Relaxed point defects in GaAl3N4 (P63mc)

Each is one defect in a periodic cell, named by the atoms that it adds and removes. Nearby atoms may have rearranged, and its site needn't be the most stable one. Unless it was free, the lattice is the bulk crystal's, which may come from another functional.

One interstitial Cu atom (Al36CuGa12N48, charge +3, atomic moments summing to 1.7 μB), loosely relaxed in r2SCAN:
97
Lattice="0 0 10.0794 9.3711 5.4104 0 0 10.8208 0" pbc="T T T"
Al 3.126 3.623 0.014
Ga 6.28 3.645 0.001
Al 6.265 9.013 0.008
Ga 9.342 9.052 0.002
Al 9.357 14.424 0.012
Cu 3.124 10.832 0.943
N 3.123 3.668 1.898
N 1.593 6.307 1.889
N 4.649 6.308 1.889
N 7.852 6.288 1.888
N 6.269 9.044 1.897
N 3.124 9.071 1.947
N 1.548 11.684 1.865
N 4.694 11.678 1.863
N 7.761 11.696 1.886
N 9.349 14.456 1.897
N 0.012 3.607 1.963
N 6.233 3.606 1.961
Al 1.564 4.53 2.527
Al 4.682 4.529 2.527
Al 7.8 4.51 2.525
Al 3.121 7.191 2.52
Ga 6.254 7.205 2.532
Al 9.344 7.226 2.526
Al 7.815 9.921 2.525
Al 6.27 12.637 2.525
Ga 9.359 12.617 2.531
Ga 3.119 1.919 2.629
Al 1.464 9.876 2.611
Al 4.781 9.872 2.611
N 0.011 1.757 4.408
N 1.603 4.529 4.413
N 4.644 4.529 4.412
N 3.123 7.19 4.405
N 7.777 9.933 4.412
N 6.237 12.579 4.406
N 7.844 15.345 4.41
N 3.125 1.804 4.534
N 6.249 7.214 4.486
N 1.523 9.939 4.46
N 4.727 9.938 4.46
N 9.368 12.624 4.484
Ga 0.005 3.616 5.035
Ga 6.243 3.618 5.035
Al 1.561 6.308 5.032
Al 4.685 6.307 5.032
Al 7.81 6.302 5.032
Al 7.809 11.713 5.032
Al 1.545 0.9 5.072
Al 3.125 3.634 5.066
Ga 3.123 9.01 5.064
Al 6.267 9.014 5.059
Al 4.704 11.721 5.07
Al 9.352 14.424 5.06
N 1.591 6.278 6.92
N 4.655 6.278 6.92
N 7.832 6.293 6.918
N 7.788 11.702 6.918
N 1.515 0.889 6.972
N 3.124 3.636 6.964
N 6.255 3.617 6.992
N 3.125 9.005 7.039
N 9.365 9.027 6.992
N 0.003 9.055 6.954
N 6.247 9.053 6.955
N 4.735 11.709 6.97
Al 3.123 7.161 7.509
Al 9.327 7.233 7.516
Al 1.555 9.92 7.535
Al 4.695 9.92 7.533
Ga 3.127 12.616 7.53
Al 6.294 12.644 7.516
Al 1.558 4.505 7.556
Al 4.692 4.505 7.555
Al 7.817 4.522 7.55
Ga 0.01 7.206 7.555
Ga 6.238 7.203 7.555
Al 7.805 9.933 7.551
N 7.868 4.553 9.449
N 3.124 7.065 9.409
N 9.267 7.236 9.408
N 7.758 9.961 9.449
N 6.353 12.648 9.408
N 1.59 4.496 9.453
N 4.661 4.497 9.453
N 0.034 7.218 9.524
N 6.215 7.216 9.523
N 1.546 9.957 9.479
N 4.71 9.953 9.473
N 3.125 12.574 9.575
Al 1.383 0.988 9.94
Ga 3.128 8.828 9.911
Al 4.865 11.804 9.934
Al 1.555 6.267 10.076
Al 4.693 6.268 10.076
Al 7.772 6.321 10.074
Al 7.847 11.73 10.073

One interstitial Cu atom (Al36CuGa12N48, charge -1), loosely relaxed in r2SCAN:
97
Lattice="0 0 10.0794 9.3711 5.4104 0 0 10.8208 0" pbc="T T T"
Cu 5.004 13.705 1.386
N 3.124 3.668 1.931
N 1.606 6.285 1.886
N 4.651 6.31 1.882
N 7.845 6.267 1.886
N 6.258 9.05 1.885
N 1.518 11.685 1.881
N 4.749 11.672 1.931
N 7.802 11.674 1.88
N 9.361 14.465 1.887
N 0.013 3.584 1.958
N 3.123 9.021 1.959
Al 1.558 4.511 2.514
Ga 0.016 7.211 2.503
Al 3.118 7.221 2.502
Ga 6.264 7.212 2.504
Al 9.368 7.193 2.509
Al 1.555 9.908 2.509
Al 4.698 9.896 2.513
Al 7.823 9.892 2.501
Ga 3.086 12.586 2.546
Al 7.851 15.341 2.614
Al 4.664 4.642 2.708
Al 6.361 12.522 2.7
N 6.272 14.433 2.726
N 0.014 1.769 4.4
N 1.573 4.53 4.403
N 3.112 7.192 4.391
N 1.551 9.931 4.401
N 4.721 9.897 4.402
N 7.796 9.901 4.39
N 0.02 7.207 4.469
N 6.262 7.215 4.47
N 3.118 12.609 4.484
N 7.965 15.405 4.508
N 4.556 4.603 4.557
N 6.277 12.447 4.552
Ga 6.271 14.429 4.851
Ga 0.008 3.592 5.049
Al 3.077 3.602 5.041
Al 1.584 6.301 5.036
Ga 3.125 9.013 5.049
Al 6.26 9.023 5.036
Al 1.543 11.7 5.036
Al 4.669 11.665 5.036
Al 7.871 11.657 5.049
Al 7.835 6.333 5.059
Al 4.67 6.379 5.051
Al 0.044 9.01 5.06
N 3.084 3.607 6.899
N 1.623 6.274 6.932
N 7.837 6.306 6.939
N 4.659 6.372 6.895
N 0.022 9.025 6.94
N 6.257 9.069 6.932
N 7.86 11.649 6.893
N 1.498 11.672 6.916
N 4.68 11.667 6.894
N 6.248 14.415 6.9
N 0.01 3.585 7.014
N 3.122 9.016 7.014
Al 4.661 4.54 7.372
Al 6.275 12.568 7.369
Ga 3.108 12.597 7.526
Al 7.806 15.314 7.483
Al 1.58 4.494 7.569
Ga 0.022 7.191 7.569
Al 3.132 7.207 7.572
Ga 6.25 7.224 7.569
Al 9.368 7.189 7.566
Al 1.552 9.908 7.568
Al 4.695 9.923 7.568
Al 7.82 9.909 7.571
N 4.553 4.661 9.194
N 6.328 12.408 9.189
N 7.828 15.326 9.386
N 1.615 4.506 9.461
N 9.357 7.142 9.455
N 0.015 7.193 9.532
N 3.113 7.198 9.461
N 6.247 7.217 9.532
N 1.507 9.921 9.457
N 4.721 9.946 9.46
N 7.804 9.895 9.46
N 3.079 12.585 9.466
Ga 6.155 14.354 9.744
Al 3.217 3.6 10.012
Al 4.672 6.298 10.034
Al 7.803 11.694 10.032
Al 4.74 11.789 10.014
Ga 0.026 3.575 10.073
Al 1.582 6.291 10.072
Al 7.794 6.265 10.062
Ga 3.124 9.033 10.074
Al 6.25 9.026 10.072
Al 1.546 11.7 10.06
Al 9.336 14.419 10.064

One interstitial Cu atom (Al36CuGa12N48, atomic moments summing to 0.7 μB), loosely relaxed in r2SCAN:
97
Lattice="0 0 10.0794 9.3711 5.4104 0 0 10.8208 0" pbc="T T T"
Cu 4.925 13.647 1.323
N 3.125 3.667 1.906
N 1.609 6.289 1.887
N 4.658 6.313 1.888
N 7.852 6.281 1.888
N 0.005 9.053 1.886
N 6.262 9.053 1.888
N 1.519 11.685 1.882
N 4.749 11.672 1.905
N 7.806 11.678 1.887
N 0.016 3.59 1.96
N 3.128 9.02 1.959
Al 0 1.788 2.513
Al 1.563 4.515 2.513
Ga 0.021 7.212 2.513
Al 3.124 7.219 2.508
Ga 6.268 7.217 2.514
Al 1.56 9.908 2.512
Al 4.702 9.896 2.514
Al 7.825 9.897 2.509
N 6.29 14.439 2.467
Ga 3.073 12.581 2.556
Al 7.863 15.348 2.583
Al 4.686 4.63 2.67
Al 6.365 12.544 2.671
N 0.013 1.764 4.404
N 1.591 4.526 4.403
N 3.122 7.181 4.398
N 1.544 9.932 4.403
N 4.726 9.915 4.404
N 7.792 9.914 4.399
N 4.608 4.569 4.52
N 0.016 7.206 4.477
N 6.259 7.212 4.478
N 6.273 12.505 4.521
N 3.124 12.611 4.489
N 7.915 15.379 4.479
Ga 6.272 14.428 4.941
Ga 0.01 3.595 5.043
Al 3.098 3.605 5.042
Al 1.581 6.302 5.035
Al 0.031 9.011 5.05
Ga 3.127 9.012 5.041
Al 6.26 9.02 5.036
Al 1.546 11.702 5.04
Al 4.681 11.68 5.042
Al 7.831 6.325 5.05
Al 4.677 6.356 5.055
Al 7.856 11.674 5.055
N 3.097 3.62 6.912
N 1.61 6.28 6.929
N 4.655 6.341 6.913
N 7.841 6.299 6.934
N 0.016 9.034 6.934
N 6.256 9.056 6.929
N 1.508 11.678 6.921
N 4.697 11.67 6.911
N 7.83 11.662 6.913
N 0.005 3.588 7.006
N 3.122 9.01 7.004
N 6.249 14.416 6.96
Al 4.663 4.532 7.431
Al 6.268 12.573 7.43
Ga 3.112 12.601 7.524
Al 7.822 15.324 7.499
Al 1.567 4.501 7.552
Ga 0.015 7.198 7.567
Al 3.124 7.205 7.564
Ga 6.252 7.215 7.567
Al 9.37 7.193 7.561
Al 1.556 9.908 7.561
Al 4.693 9.904 7.553
Al 7.815 9.904 7.565
N 4.583 4.618 9.283
N 6.303 12.459 9.283
N 1.588 4.518 9.445
N 4.719 9.915 9.445
N 7.843 15.335 9.409
N 0.007 7.198 9.53
N 3.112 7.181 9.455
N 6.249 7.208 9.531
N 9.363 7.151 9.452
N 1.516 9.923 9.452
N 7.789 9.904 9.456
N 3.091 12.591 9.475
Ga 6.207 14.39 9.753
Al 3.138 3.614 9.998
Al 4.71 11.709 9.997
Ga 0.009 3.581 10.077
Al 1.572 6.296 10.073
Al 4.672 6.31 10.055
Al 7.805 6.285 10.071
Ga 3.117 9.014 10.075
Al 6.252 9.014 10.074
Al 1.546 11.7 10.063
Al 7.813 11.691 10.054
Al 9.357 14.418 10.07

One interstitial Cu atom (Al36CuGa12N48, charge +2, atomic moments summing to 0.9 μB), loosely relaxed in r2SCAN:
97
Lattice="0 0 10.0794 9.3711 5.4104 0 0 10.8208 0" pbc="T T T"
Al 3.113 3.618 0.016
Ga 6.256 3.638 0.004
Al 6.251 9.014 -0.001
Ga 9.342 9.045 0.004
Cu 3.115 10.899 1.113
N 1.487 0.872 1.886
N 3.113 3.678 1.902
N 1.592 6.316 1.89
N 4.635 6.316 1.891
N 7.831 6.292 1.886
N 6.266 9.046 1.893
N 4.749 11.705 1.89
N 7.769 11.701 1.89
N 9.332 14.456 1.89
N 0.004 3.611 1.967
N 6.224 3.614 1.966
N 3.113 9.09 1.962
Al 1.553 4.538 2.528
Al 4.674 4.537 2.529
Al 7.788 4.516 2.521
Al 3.112 7.21 2.521
Ga 6.244 7.208 2.53
Al 9.325 7.226 2.526
Al 7.811 9.926 2.523
Al 6.274 12.637 2.53
Ga 9.355 12.618 2.528
Ga 3.118 1.933 2.637
Al 1.435 9.884 2.611
Al 4.791 9.889 2.61
N 1.594 4.535 4.417
N 4.634 4.533 4.418
N 7.834 4.53 4.407
N 3.115 7.194 4.405
N 9.365 7.175 4.411
N 7.768 9.939 4.41
N 6.237 12.588 4.416
N 3.115 1.809 4.539
N 6.237 7.216 4.485
N 1.508 9.942 4.46
N 4.722 9.943 4.46
N 9.361 12.625 4.484
Ga 6.236 3.62 5.04
Al 1.554 6.315 5.037
Al 4.673 6.313 5.037
Al 7.799 6.305 5.033
Ga 9.364 9.028 5.04
Al 7.8 11.716 5.036
Al 1.531 0.905 5.068
Al 3.113 3.638 5.074
Ga 3.115 9.017 5.061
Al 6.261 9.015 5.059
Al 4.699 11.727 5.068
Al 9.337 14.424 5.057
N 1.585 6.284 6.926
N 4.64 6.283 6.926
N 7.824 6.292 6.919
N 6.246 9.052 6.942
N 7.774 11.701 6.923
N 9.349 14.462 6.938
N 1.504 0.887 6.965
N 3.114 3.633 6.97
N 6.239 3.619 6.998
N 3.114 9.012 7.027
N 9.358 9.029 6.999
N 4.723 11.709 6.966
Al 3.113 7.18 7.528
Al 9.323 7.23 7.523
Al 1.529 9.911 7.535
Al 4.695 9.914 7.539
Ga 3.115 12.607 7.546
Al 6.276 12.641 7.525
Al 1.551 4.51 7.561
Al 4.677 4.51 7.563
Al 7.802 4.521 7.555
Ga 6.232 7.207 7.556
Al 7.795 9.93 7.557
Ga 9.366 12.618 7.557
N 3.113 7.117 9.427
N 9.276 7.224 9.415
N 1.499 9.937 9.439
N 4.723 9.945 9.448
N 6.325 12.637 9.416
N 1.586 4.508 9.458
N 4.641 4.51 9.46
N 7.842 4.547 9.451
N 0.013 7.212 9.524
N 6.213 7.214 9.523
N 7.756 9.955 9.453
N 3.112 12.567 9.597
Ga 3.109 8.918 9.927
Al 1.387 0.937 9.95
Al 4.841 11.768 9.959
Al 1.552 6.288 10.076
Al 4.674 6.29 10.077
Al 7.767 6.316 10.073
Al 7.831 11.725 10.077
Al 9.344 14.423 10.074

One interstitial Cu atom (Al72CuGa24N96, charge +1), relaxed in r2SCAN:
193
Lattice="12.4947 0 -5.0397 -6.2474 10.8208 -5.0397 6.2474 10.8208 5.0397" pbc="T T T"
N 6.21 9.035 -8.188
N 4.71 11.703 -8.188
N 7.71 11.715 -8.19
Al 9.37 7.173 -7.555
Al 4.666 9.924 -7.558
Al 6.212 12.637 -7.553
Al 7.696 9.865 -7.481
Ga 9.375 12.756 -7.465
N 7.842 4.532 -5.669
N 10.891 4.537 -5.669
N 3.123 7.173 -5.665
N 9.369 7.172 -5.665
N -1.512 9.937 -5.684
N 1.53 9.942 -5.667
N 4.72 9.94 -5.664
N 0.051 12.612 -5.695
N 6.248 12.587 -5.665
N 10.898 15.348 -5.665
N 4.654 15.351 -5.668
N 7.846 15.351 -5.665
N 9.371 17.995 -5.665
N 6.244 7.212 -5.587
N 7.762 9.935 -5.629
N 10.98 9.933 -5.629
N 3.135 12.629 -5.592
N 9.373 12.632 -5.556
Al -1.472 11.76 -5.132
Ga 6.247 3.613 -5.043
Al 9.366 3.618 -5.043
Ga 12.482 3.628 -5.041
Al 1.571 6.305 -5.039
Al 4.675 6.306 -5.036
Al 7.812 6.307 -5.037
Al 10.925 6.31 -5.036
Al 0.015 9.016 -5.045
Ga 3.125 9.014 -5.036
Al 6.229 9.014 -5.015
Ga 9.37 9.005 -5.023
Al 12.515 9.015 -5.015
Al 1.58 11.72 -5.042
Al 4.694 11.719 -5.036
Al 7.791 11.722 -5.022
Al 10.953 11.721 -5.021
Al 3.129 14.439 -5.043
Ga 6.247 14.433 -5.034
Ga 12.496 14.427 -5.033
Al 9.371 14.457 -5.013
Al 7.815 17.133 -5.038
Al 10.923 17.13 -5.04
Al 12.477 19.839 -5.046
Cu -3.123 10.836 -3.715
N 7.778 0.88 -3.153
N -3.123 14.505 -3.152
N 1.594 17.112 -3.152
N 4.656 17.108 -3.152
N 6.248 19.875 -3.152
N 3.126 3.648 -3.148
N 6.251 3.615 -3.077
N 9.37 3.65 -3.149
N 12.489 3.616 -3.073
N -1.594 6.288 -3.15
N 1.603 6.285 -3.145
N 4.652 6.29 -3.143
N 7.845 6.296 -3.146
N 10.897 6.297 -3.145
N 14.09 6.3 -3.146
N 0.038 9.035 -3.148
N 3.135 9.014 -3.069
N 9.372 9.019 -3.064
N 6.248 9.055 -3.132
N 12.498 9.058 -3.132
N -1.461 11.715 -3.15
N 1.542 11.703 -3.147
N 4.727 11.701 -3.144
N 7.775 11.703 -3.137
N 10.967 11.704 -3.137
N 14.018 11.701 -3.144
N 0.006 14.434 -3.073
N 6.25 14.426 -3.069
N 12.492 14.426 -3.068
N 3.127 14.469 -3.148
N 9.369 14.468 -3.133
N 7.843 17.111 -3.145
N 10.89 17.106 -3.147
N 14.087 17.106 -3.15
N 9.36 19.835 -3.069
N -3.124 8.975 -3.045
Al 6.264 1.808 -2.549
Ga 9.364 1.809 -2.519
Al 1.57 4.508 -2.525
Al 4.682 4.513 -2.524
Al 7.818 4.518 -2.524
Al 10.919 4.52 -2.521
Al 14.049 4.533 -2.518
Ga 0.011 7.19 -2.513
Al 3.128 7.204 -2.519
Ga 6.247 7.209 -2.515
Al 9.37 7.208 -2.517
Ga 12.494 7.215 -2.514
Al 1.582 9.923 -2.517
Al 4.695 9.922 -2.516
Al 7.803 9.922 -2.514
Al 10.94 9.924 -2.514
Al 14.053 9.924 -2.516
Al 0.039 12.635 -2.513
Ga 3.137 12.628 -2.517
Al 6.249 12.618 -2.515
Ga 9.371 12.624 -2.509
Al 12.496 12.617 -2.515
Ga 15.613 12.625 -2.521
Al 1.575 15.337 -2.523
Al 4.682 15.331 -2.523
Al 7.813 15.335 -2.516
Al 10.925 15.331 -2.516
Al 14.061 15.326 -2.521
Al -1.553 15.354 -2.519
Al 3.126 18.011 -2.548
Ga 6.248 18.033 -2.522
Al 9.367 18.026 -2.52
Ga 12.482 18.01 -2.514
Al 7.798 20.744 -2.525
Al -1.449 9.863 -2.44
N -0.051 1.792 -0.656
N 3.124 1.802 -0.558
N 1.595 4.528 -0.627
N 4.655 4.528 -0.627
N 7.853 4.535 -0.631
N 3.125 7.172 -0.625
N 6.248 7.212 -0.55
N 9.373 7.174 -0.623
N 12.496 7.213 -0.55
N 1.53 9.938 -0.624
N 4.719 9.939 -0.626
N 7.775 9.939 -0.62
N 10.967 9.941 -0.62
N 14.022 9.941 -0.626
N 17.209 9.943 -0.627
N 0.004 12.583 -0.625
N 3.123 12.623 -0.552
N 6.245 12.584 -0.622
N 12.493 12.587 -0.622
N 15.607 12.63 -0.554
N 1.595 15.343 -0.628
N 4.65 15.344 -0.63
N 7.843 15.349 -0.625
N 10.897 15.35 -0.625
N -0.001 18.032 -0.552
N 3.123 17.955 -0.649
N 6.248 18.031 -0.551
N 1.51 20.758 -0.645
N 0.001 7.212 -0.547
N 9.37 12.624 -0.543
Al 1.472 0.939 -0.091
Ga 3.121 19.765 -0.103
Al 3.125 3.624 -0.011
Ga 6.261 3.627 -0.001
Al 1.572 6.309 0
Al 4.681 6.311 -0.001
Al 7.817 6.31 -0.006
Al 10.93 6.308 -0.005
Ga 3.129 9.015 0.006
Al 6.244 9.023 -0.006
Ga 9.372 9.016 -0.004
Al 12.498 9.024 -0.006
Ga 15.612 9.017 0.003
Al 1.561 11.717 0.004
Al 4.688 11.716 -0.004
Al 7.8 11.72 -0.003
Al 10.94 11.721 -0.003
Al 14.048 11.719 -0.005
Al 17.161 11.721 -0.004
Al 3.123 14.432 -0.003
Ga 6.247 14.429 -0.003
Al 9.37 14.438 -0.004
Al 1.557 17.115 -0.004
Al 4.69 17.114 -0.004
N 4.653 6.3 1.894
N 6.242 9.058 1.888
N 4.711 11.701 1.887
N 7.768 11.707 1.897
N 10.973 11.707 1.897
N 3.122 14.467 1.891
N 3.123 9.018 1.972
N 9.37 9.014 1.973
N 6.246 14.434 1.963
Al 3.124 7.21 2.52
Ga 6.249 7.218 2.517
Al 4.689 9.924 2.515
Al 7.794 9.921 2.493
Al 10.946 9.92 2.493
Al 6.227 12.627 2.491
Ga 9.371 12.629 2.497
Al 4.677 15.33 2.516
